Relaxed structures from a DFT study of the gas-phase reaction Hf(N(CH3)2)3Cp + HOSiH2OSiH2OH → Hf(OSiH2OSiH2OH)(N(CH3)2)3 + CpH; second reactant: a molecular model of a pair of neighbouring silanols, surface modeled: silica

They can include metastable forms and fragments. Learned potentials proposed many of the starting structures.

A free molecule (6 C, 23 H, 1 Hf, 3 N, 3 O and 2 Si atoms, singlet), relaxed in ωB97X-D3(BJ):
38
pbc="F F F"
Hf 0.17 0.101 -0.223
C -1.631 1.407 1.813
H -2.691 1.409 2.133
H -1.031 1.83 2.642
H -1.551 2.112 0.963
N -1.177 0.08 1.419
C -1.21 -0.878 2.509
H -2.235 -1.017 2.906
H -0.572 -0.567 3.36
H -0.85 -1.859 2.161
C 2.006 -2.406 -0.033
H 1.711 -3.401 0.357
H 2.364 -1.803 0.816
H 2.861 -2.565 -0.72
N 0.899 -1.744 -0.695
C 0.416 -2.497 -1.839
H 1.219 -2.668 -2.583
H 0.022 -3.488 -1.54
H -0.401 -1.962 -2.347
C 2.871 1.253 -0.107
H 3.777 0.662 0.135
H 2.623 1.052 -1.164
H 3.136 2.326 -0.036
N 1.755 0.909 0.758
C 2.034 1.143 2.155
H 2.265 2.209 2.357
H 2.903 0.551 2.506
H 1.168 0.864 2.772
O -0.073 1.351 -1.77
Si -1.153 2.179 -2.637
H -1.222 3.598 -2.209
H -0.843 2.088 -4.086
O -2.657 1.538 -2.387
Si -3.126 0.027 -1.995
H -3.072 -0.853 -3.185
H -4.486 0.094 -1.414
O -2.084 -0.635 -0.894
H -2.135 -0.437 0.101

The products' complex (11 C, 29 H, 1 Hf, 3 N, 3 O and 2 Si atoms, singlet), relaxed in ωB97X-D3(BJ):
49
pbc="F F F"
Hf 0.825 -0.199 0.207
C 3.4 1.637 0.688
H 4.405 1.345 0.317
H 3.561 2.281 1.577
H 2.916 2.247 -0.089
N 2.585 0.486 0.998
C 3.172 -0.356 2.022
H 3.3 0.182 2.983
H 4.165 -0.746 1.722
H 2.526 -1.23 2.225
C -0.092 0.558 3.058
H 0.249 0.004 3.956
H 0.679 1.304 2.814
H -1.012 1.106 3.351
N -0.323 -0.327 1.932
C -1.315 -1.333 2.248
H -1.017 -1.941 3.126
H -1.466 -2.024 1.405
H -2.304 -0.888 2.49
C 0.817 -3.258 -0.576
H 1.446 -3.943 0.026
H 0.663 -3.738 -1.563
H -0.168 -3.195 -0.086
N 1.416 -1.947 -0.698
C 2.695 -1.988 -1.384
H 3.426 -2.636 -0.86
H 2.59 -2.372 -2.418
H 3.135 -0.979 -1.445
C -3.87 0.814 -0.069
H -4.494 -0.012 0.283
C -2.959 1.495 0.667
H -2.707 1.323 1.714
C -2.342 2.57 -0.182
H -2.539 3.573 0.241
C -3.016 2.389 -1.513
H -2.802 2.998 -2.393
C -3.904 1.375 -1.434
H -4.546 1.014 -2.239
O -1.269 -0.794 -0.822
H -1.991 -0.276 -0.415
Si -1.322 -0.959 -2.491
H -0.658 -2.232 -2.818
H -2.746 -0.981 -2.889
O -0.567 0.286 -3.205
Si 0.458 1.472 -2.678
H 1.739 1.298 -3.409
H -0.154 2.776 -3.037
O 0.662 1.345 -1.085
H -1.243 2.475 -0.251

The reactants' complex (11 C, 29 H, 1 Hf, 3 N, 3 O and 2 Si atoms, singlet), relaxed in ωB97X-D3(BJ):
49
pbc="F F F"
Hf -0.307 -0.418 0.35
C 1.587 -2.351 1.639
H 1.999 -2.184 2.656
H 0.572 -2.766 1.751
H 2.204 -3.137 1.16
N 1.567 -1.13 0.853
C 2.908 -0.624 0.665
H 2.917 0.241 -0.012
H 3.568 -1.396 0.222
H 3.378 -0.314 1.622
C 0.097 0.02 -2.543
H 1.103 -0.152 -2.123
H -0.33 -0.954 -2.82
H 0.226 0.63 -3.454
N -0.758 0.71 -1.564
C -2.124 0.768 -2.077
H -2.525 -0.246 -2.24
H -2.775 1.295 -1.368
H -2.163 1.312 -3.04
C -2.219 -2.789 -0.675
H -2.281 -3.798 -0.217
H -2.494 -2.91 -1.743
H -2.995 -2.166 -0.212
N -0.899 -2.213 -0.524
C 0.07 -3.076 -1.181
H -0.164 -3.216 -2.257
H 0.084 -4.087 -0.725
H 1.084 -2.66 -1.108
C -1.987 1.165 1.481
H -2.247 2.104 0.997
C -0.917 0.969 2.388
H -0.201 1.728 2.706
C -0.912 -0.393 2.776
H -0.201 -0.861 3.456
C -1.98 -1.043 2.105
H -2.237 -2.098 2.184
C -2.644 -0.077 1.306
H -3.511 -0.252 0.67
O 0.868 1.454 -0.008
H 1.502 1.888 0.592
Si 0.009 2.465 -1.121
H 0.535 2.609 -2.507
H -1.354 2.967 -0.823
O 0.77 3.903 -0.514
Si 2.096 4.421 0.204
H 1.842 5.677 0.952
H 3.25 4.619 -0.718
O 2.534 3.211 1.287
H 3.456 3.154 1.554
